Relaxed crystal structures

MgCdAs8 (P-1), relaxed in r2SCAN+rVV10:
{"group": "P-1", "cell": {"a": 5.406, "b": 5.484, "c": 8.058, "alpha": 90.25, "beta": 98.61, "gamma": 90.1}, "sites": [["Cd", "1a", 0, 0, 0], ["Mg", "1g", 0, 0.5, 0.5], ["As", "2i", 0.2354, 0.2949, 0.2551], ["As", "2i", 0.7688, 0.7887, 0.2505], ["As", "2i", 0.3892, 0.6218, 0.0956], ["As", "2i", 0.6142, 0.1217, 0.4068]]}

RbHg2Cd2As3 (Pmmm), relaxed in r2SCAN+rVV10:
{"group": "Pmmm", "cell": {"a": 4.482, "b": 4.492, "c": 10.492}, "sites": [["As", "1a", 0, 0, 0], ["Rb", "1c", 0, 0, 0.5], ["Cd", "2r", 0, 0.5, 0.1669], ["Hg", "2s", 0.5, 0, 0.175], ["As", "2t", 0.5, 0.5, 0.3171]]}

CdPbAs8 (P-1), relaxed in r2SCAN+rVV10:
{"group": "P-1", "cell": {"a": 5.653, "b": 5.549, "c": 8.375, "alpha": 88.24, "beta": 97.11, "gamma": 93.04}, "sites": [["Cd", "1a", 0, 0, 0], ["Pb", "1g", 0, 0.5, 0.5], ["As", "2i", 0.236, 0.2676, 0.2436], ["As", "2i", 0.7325, 0.7936, 0.2353], ["As", "2i", 0.3771, 0.6083, 0.0856], ["As", "2i", 0.597, 0.1119, 0.3905]]}

CdPb2As2 (R-3m), relaxed in r2SCAN+rVV10:
{"group": "R-3m", "cell": {"a": 4.129, "c": 26.834}, "sites": [["Cd", "3a", 0, 0, 0], ["Pb", "6c", 0, 0, 0.2153], ["As", "6c", 0, 0, 0.3937]]}

Cd2SnAs2 (P-3m1), relaxed in r2SCAN+rVV10:
{"group": "P-3m1", "cell": {"a": 4.416, "c": 7.131}, "sites": [["Sn", "1a", 0, 0, 0], ["Cd", "2d", "1/3", "2/3", 0.6306], ["As", "2d", "1/3", "2/3", 0.2318]]}

Cd4TlBiAs4 (P2/m), relaxed in r2SCAN:
{"group": "P2/m", "cell": {"a": 7.761, "b": 4.471, "c": 7.393, "beta": 90.9}, "sites": [["Bi", "1a", 0, 0, 0], ["Tl", "1e", 0.5, 0.5, 0], ["As", "2m", 0.321, 0, 0.2686], ["As", "2n", 0.8469, 0.5, 0.2279], ["Cd", "2m", 0.3361, 0, 0.6514], ["Cd", "2n", 0.8322, 0.5, 0.6174]]}

NaCd4BiAs4 (P2/m), relaxed in r2SCAN+rVV10:
{"group": "P2/m", "cell": {"a": 7.631, "b": 4.429, "c": 7.187, "beta": 91.37}, "sites": [["Bi", "1a", 0, 0, 0], ["Na", "1e", 0.5, 0.5, 0], ["As", "2m", 0.3235, 0, 0.2552], ["As", "2n", 0.8383, 0.5, 0.2233], ["Cd", "2m", 0.3355, 0, 0.6453], ["Cd", "2n", 0.8322, 0.5, 0.6215]]}

KCd4BiAs4 (P2/m), relaxed in r2SCAN+rVV10:
{"group": "P2/m", "cell": {"a": 7.697, "b": 4.446, "c": 7.4, "beta": 90.99}, "sites": [["Bi", "1a", 0, 0, 0], ["K", "1e", 0.5, 0.5, 0], ["As", "2m", 0.3223, 0, 0.2694], ["As", "2n", 0.8487, 0.5, 0.2296], ["Cd", "2m", 0.3332, 0, 0.6477], ["Cd", "2n", 0.8317, 0.5, 0.6173]]}

Cd4TlAs3 (R-3m), relaxed in r2SCAN:
{"group": "R-3m", "cell": {"a": 4.495, "c": 35.859}, "sites": [["As", "3a", 0, 0, 0], ["Tl", "3b", 0, 0, 0.5], ["Cd", "6c", 0, 0, 0.0908], ["Cd", "6c", 0, 0, 0.3012], ["As", "6c", 0, 0, 0.2266]]}

CdTlAs (R-3m), relaxed in r2SCAN:
{"group": "R-3m", "cell": {"a": 4.495, "c": 28.698}, "sites": [["Tl", "6c", 0, 0, 0.1243], ["Cd", "6c", 0, 0, 0.2995], ["As", "6c", 0, 0, 0.3984]]}

CdTlAs (Pnma), relaxed in r2SCAN:
{"group": "Pnma", "cell": {"a": 8.7, "b": 4.682, "c": 7.559}, "sites": [["Tl", "4c", 0.0321, 0.25, 0.6567], ["Cd", "4c", 0.1543, 0.25, 0.0919], ["As", "4c", 0.8265, 0.25, 0.108]]}

Cd4TlBiAs4 (P2/m), relaxed in r2SCAN+rVV10:
{"group": "P2/m", "cell": {"a": 7.715, "b": 4.446, "c": 7.33, "beta": 90.85}, "sites": [["Bi", "1a", 0, 0, 0], ["Tl", "1e", 0.5, 0.5, 0], ["As", "2m", 0.3215, 0, 0.2653], ["As", "2n", 0.8459, 0.5, 0.2272], ["Cd", "2m", 0.3358, 0, 0.6497], ["Cd", "2n", 0.8323, 0.5, 0.6173]]}
